Relaxed structures from a DFT study of the reaction F* + SiF3* → SiF4 (ligand's removal by a reducing agent's fragment; following SiF4 → SiF3* + F*; the grafted Si is bonded to one Ir of the surface) on bare Ir(111)

They can include metastable forms and reference structures, such as a clean host or a free molecule. Learned potentials proposed many of the starting structures, and made any amorphous part.

A slab (F4Ir64Si), relaxed in r2SCAN+rVV10 with the first 32 atoms held:
69
Lattice="10.8437 0 0 -5.4218 9.3909 0 0 0 22.5" pbc="T T F"
Ir 0 1.565 6
Ir 2.711 1.565 6
Ir 5.422 1.565 6
Ir 8.133 1.565 6
Ir -1.355 3.913 6
Ir 1.355 3.913 6
Ir 4.066 3.913 6
Ir 6.777 3.913 6
Ir -2.711 6.261 6
Ir 0 6.261 6
Ir 2.711 6.261 6
Ir 5.422 6.261 6
Ir -4.066 8.608 6
Ir -1.355 8.608 6
Ir 1.355 8.608 6
Ir 4.066 8.608 6
Ir 1.355 0.783 8.213
Ir 4.066 0.783 8.213
Ir 6.777 0.783 8.213
Ir 9.488 0.783 8.213
Ir 0 3.13 8.213
Ir 2.711 3.13 8.213
Ir 5.422 3.13 8.213
Ir 8.133 3.13 8.213
Ir -1.356 5.478 8.213
Ir 1.355 5.478 8.213
Ir 4.066 5.478 8.213
Ir 6.777 5.478 8.213
Ir -2.711 7.826 8.213
Ir 0 7.826 8.213
Ir 2.711 7.826 8.213
Ir 5.422 7.826 8.213
Ir 2.71 0.008 10.393
Ir 5.416 0.009 10.393
Ir 8.132 0.004 10.386
Ir 10.839 0.004 10.386
Ir -1.359 2.365 10.419
Ir 1.357 2.354 10.392
Ir 4.064 2.356 10.392
Ir 6.77 2.354 10.393
Ir -2.706 4.687 10.423
Ir -0.01 4.687 10.424
Ir 2.713 4.695 10.391
Ir 5.416 4.695 10.39
Ir -1.358 7.043 10.39
Ir 1.357 7.037 10.39
Ir 4.063 7.039 10.387
Ir 6.77 7.037 10.391
Ir 0.013 1.545 12.561
Ir 8.12 1.544 12.561
Ir 2.707 1.554 12.568
Ir 5.425 1.556 12.569
Ir -1.356 3.913 12.625
Ir 1.368 3.907 12.563
Ir 6.767 3.908 12.564
Ir -2.717 6.284 12.562
Ir 0.007 6.285 12.562
Ir 2.707 6.273 12.565
Ir 5.426 6.273 12.566
Ir -4.068 8.607 12.567
Ir -1.355 8.607 12.568
Ir 1.357 8.607 12.566
Ir 4.066 8.609 12.564
Ir 4.067 3.915 12.671
F -1.35 3.916 14.564
Si 4.062 3.947 14.986
F 4.147 2.503 15.636
F 2.762 4.613 15.607
F 5.28 4.758 15.602

A slab (F4Ir64Si), relaxed in r2SCAN+rVV10 with the first 32 atoms held:
69
Lattice="10.8437 0 0 -5.4218 9.3909 0 0 0 22.5" pbc="T T F"
Ir 0 1.565 6
Ir 2.711 1.565 6
Ir 5.422 1.565 6
Ir 8.133 1.565 6
Ir -1.355 3.913 6
Ir 1.355 3.913 6
Ir 4.066 3.913 6
Ir 6.777 3.913 6
Ir -2.711 6.261 6
Ir 0 6.261 6
Ir 2.711 6.261 6
Ir 5.422 6.261 6
Ir -4.066 8.608 6
Ir -1.355 8.608 6
Ir 1.355 8.608 6
Ir 4.066 8.608 6
Ir 1.355 0.783 8.213
Ir 4.066 0.783 8.213
Ir 6.777 0.783 8.213
Ir 9.488 0.783 8.213
Ir 0 3.13 8.213
Ir 2.711 3.13 8.213
Ir 5.422 3.13 8.213
Ir 8.133 3.13 8.213
Ir -1.356 5.478 8.213
Ir 1.355 5.478 8.213
Ir 4.066 5.478 8.213
Ir 6.777 5.478 8.213
Ir -2.711 7.826 8.213
Ir 0 7.826 8.213
Ir 2.711 7.826 8.213
Ir 5.422 7.826 8.213
Ir 2.71 0.009 10.394
Ir 5.417 0.009 10.391
Ir 8.132 0.004 10.386
Ir 10.839 0.004 10.385
Ir -1.358 2.366 10.419
Ir 1.357 2.353 10.391
Ir 4.065 2.356 10.392
Ir 6.771 2.354 10.393
Ir -2.706 4.687 10.425
Ir -0.01 4.687 10.423
Ir 2.712 4.694 10.39
Ir 5.416 4.695 10.39
Ir -1.358 7.043 10.39
Ir 1.358 7.036 10.392
Ir 4.063 7.039 10.386
Ir 6.77 7.037 10.39
Ir 0.013 1.545 12.561
Ir 8.121 1.544 12.561
Ir 2.707 1.554 12.569
Ir 5.425 1.555 12.567
Ir -1.354 3.913 12.626
Ir 1.369 3.908 12.563
Ir 6.767 3.908 12.565
Ir -2.718 6.285 12.562
Ir 0.006 6.285 12.563
Ir 2.707 6.271 12.566
Ir 5.426 6.273 12.565
Ir -4.07 8.606 12.566
Ir -1.355 8.608 12.568
Ir 1.356 8.608 12.566
Ir 4.066 8.609 12.564
Ir 4.067 3.915 12.669
F -1.356 3.92 14.564
Si 4.103 3.929 14.983
F 3.509 2.609 15.633
F 5.568 4.068 15.578
F 3.274 5.123 15.621

A slab (F4Ir64Si), relaxed in r2SCAN+rVV10 with the first 32 atoms held:
69
Lattice="10.8437 0 0 -5.4218 9.3909 0 0 0 22.5" pbc="T T F"
Ir 0 1.565 6
Ir 2.711 1.565 6
Ir 5.422 1.565 6
Ir 8.133 1.565 6
Ir -1.355 3.913 6
Ir 1.355 3.913 6
Ir 4.066 3.913 6
Ir 6.777 3.913 6
Ir -2.711 6.261 6
Ir 0 6.261 6
Ir 2.711 6.261 6
Ir 5.422 6.261 6
Ir -4.066 8.608 6
Ir -1.355 8.608 6
Ir 1.355 8.608 6
Ir 4.066 8.608 6
Ir 1.355 0.783 8.213
Ir 4.066 0.783 8.213
Ir 6.777 0.783 8.213
Ir 9.488 0.783 8.213
Ir 0 3.13 8.213
Ir 2.711 3.13 8.213
Ir 5.422 3.13 8.213
Ir 8.133 3.13 8.213
Ir -1.356 5.478 8.213
Ir 1.355 5.478 8.213
Ir 4.066 5.478 8.213
Ir 6.777 5.478 8.213
Ir -2.711 7.826 8.213
Ir 0 7.826 8.213
Ir 2.711 7.826 8.213
Ir 5.422 7.826 8.213
Ir 2.708 0.003 10.386
Ir 6.773 2.349 10.387
Ir -1.356 2.351 10.391
Ir 1.355 2.367 10.42
Ir 4.061 2.358 10.396
Ir -2.711 4.698 10.385
Ir 0.017 4.691 10.421
Ir 2.696 4.696 10.426
Ir 5.411 4.699 10.385
Ir -1.348 7.038 10.393
Ir 1.359 7.04 10.396
Ir 4.061 7.039 10.389
Ir 6.768 7.043 10.389
Ir 0.002 9.387 10.392
Ir 2.708 9.386 10.39
Ir 5.414 9.388 10.394
Ir -0.015 1.547 12.56
Ir 2.727 1.544 12.562
Ir 5.425 1.562 12.567
Ir 8.13 1.569 12.564
Ir -1.38 3.909 12.56
Ir 1.35 3.904 12.624
Ir 4.093 3.901 12.566
Ir 6.78 3.913 12.564
Ir -2.714 6.261 12.565
Ir -0.019 6.282 12.565
Ir 5.438 6.26 12.563
Ir -4.061 8.608 12.566
Ir -1.36 8.608 12.567
Ir 1.348 8.62 12.566
Ir 4.076 8.619 12.567
Ir 2.72 6.281 12.653
F 1.319 3.853 14.566
Si 2.813 6.412 14.973
F 3.596 7.722 15.446
F 3.595 5.222 15.663
F 1.398 6.528 15.671

A slab (F4Ir64Si), relaxed in r2SCAN+rVV10 with the first 32 atoms held:
69
Lattice="10.8437 0 0 -5.4218 9.3909 0 0 0 22.5" pbc="T T F"
Ir 0 1.565 6
Ir 2.711 1.565 6
Ir 5.422 1.565 6
Ir 8.133 1.565 6
Ir -1.356 3.913 6
Ir 1.356 3.913 6
Ir 4.066 3.913 6
Ir 6.777 3.913 6
Ir -2.711 6.261 6
Ir 0 6.261 6
Ir 2.711 6.261 6
Ir 5.422 6.261 6
Ir -4.066 8.608 6
Ir -1.356 8.608 6
Ir 1.356 8.608 6
Ir 4.066 8.608 6
Ir 1.356 0.783 8.214
Ir 4.066 0.783 8.214
Ir 6.777 0.783 8.214
Ir 9.488 0.783 8.214
Ir 0 3.13 8.214
Ir 2.711 3.13 8.214
Ir 5.422 3.13 8.214
Ir 8.133 3.13 8.214
Ir -1.356 5.478 8.214
Ir 1.356 5.478 8.214
Ir 4.066 5.478 8.214
Ir 6.777 5.478 8.214
Ir -2.711 7.826 8.214
Ir 0 7.826 8.214
Ir 2.711 7.826 8.214
Ir 5.422 7.826 8.214
Ir -0.002 0.004 10.386
Ir 6.775 2.349 10.388
Ir -1.356 2.359 10.398
Ir 1.35 2.368 10.419
Ir 4.061 2.35 10.39
Ir -2.707 4.699 10.385
Ir 0.01 4.696 10.426
Ir 2.689 4.691 10.422
Ir 5.416 4.698 10.386
Ir -4.063 7.042 10.39
Ir -1.355 7.038 10.388
Ir 1.346 7.04 10.396
Ir 4.053 7.039 10.394
Ir -2.708 9.387 10.394
Ir -0.003 9.386 10.39
Ir 2.703 9.388 10.393
Ir -0.016 1.543 12.562
Ir 2.725 1.548 12.56
Ir 5.424 1.568 12.565
Ir 8.129 1.563 12.568
Ir -1.383 3.902 12.567
Ir 1.361 3.904 12.624
Ir 4.091 3.909 12.561
Ir 6.775 3.914 12.565
Ir -2.726 6.261 12.564
Ir 2.73 6.283 12.567
Ir 5.425 6.262 12.566
Ir -4.07 8.608 12.566
Ir -1.364 8.617 12.567
Ir 1.362 8.622 12.567
Ir 4.072 8.608 12.568
Ir -0.008 6.281 12.653
F 1.385 3.846 14.567
Si -0.093 6.404 14.975
F -0.857 7.722 15.455
F -0.89 5.221 15.659
F 1.324 6.498 15.672

A slab (F4Ir64Si), relaxed in r2SCAN+rVV10 with the first 32 atoms held:
69
Lattice="10.8437 0 0 -5.4218 9.3909 0 0 0 25" pbc="T T F"
Ir 0 1.565 6
Ir 2.711 1.565 6
Ir 5.422 1.565 6
Ir 8.133 1.565 6
Ir -1.355 3.913 6
Ir 1.355 3.913 6
Ir 4.066 3.913 6
Ir 6.777 3.913 6
Ir -2.711 6.261 6
Ir 0 6.261 6
Ir 2.711 6.261 6
Ir 5.422 6.261 6
Ir -4.066 8.608 6
Ir -1.355 8.608 6
Ir 1.355 8.608 6
Ir 4.066 8.608 6
Ir 1.355 0.783 8.213
Ir 4.066 0.783 8.213
Ir 6.777 0.783 8.213
Ir 9.488 0.783 8.213
Ir 0 3.13 8.213
Ir 2.711 3.13 8.213
Ir 5.422 3.13 8.213
Ir 8.133 3.13 8.213
Ir -1.356 5.478 8.213
Ir 1.355 5.478 8.213
Ir 4.066 5.478 8.213
Ir 6.777 5.478 8.213
Ir -2.711 7.826 8.213
Ir 0 7.826 8.213
Ir 2.711 7.826 8.213
Ir 5.422 7.826 8.213
Ir 2.708 0.003 10.386
Ir 6.773 2.349 10.387
Ir -1.356 2.351 10.391
Ir 1.355 2.367 10.42
Ir 4.06 2.359 10.396
Ir -2.712 4.698 10.385
Ir 0.018 4.691 10.421
Ir 2.696 4.696 10.427
Ir 5.411 4.699 10.385
Ir -1.349 7.038 10.393
Ir 1.359 7.04 10.396
Ir 4.061 7.039 10.389
Ir 6.768 7.043 10.389
Ir 0.002 9.387 10.392
Ir 2.708 9.386 10.39
Ir 5.414 9.388 10.394
Ir -0.015 1.547 12.56
Ir 2.727 1.544 12.562
Ir 5.425 1.563 12.567
Ir 8.129 1.568 12.565
Ir -1.38 3.909 12.56
Ir 1.35 3.904 12.624
Ir 4.093 3.901 12.567
Ir 6.78 3.913 12.564
Ir -2.714 6.261 12.565
Ir -0.019 6.282 12.565
Ir 5.438 6.26 12.563
Ir -4.061 8.608 12.565
Ir -1.36 8.608 12.568
Ir 1.348 8.62 12.566
Ir 4.076 8.618 12.567
Ir 2.72 6.281 12.653
F 1.321 3.851 14.567
Si 2.809 6.408 14.974
F 3.586 7.72 15.451
F 3.593 5.219 15.664
F 1.392 6.519 15.67
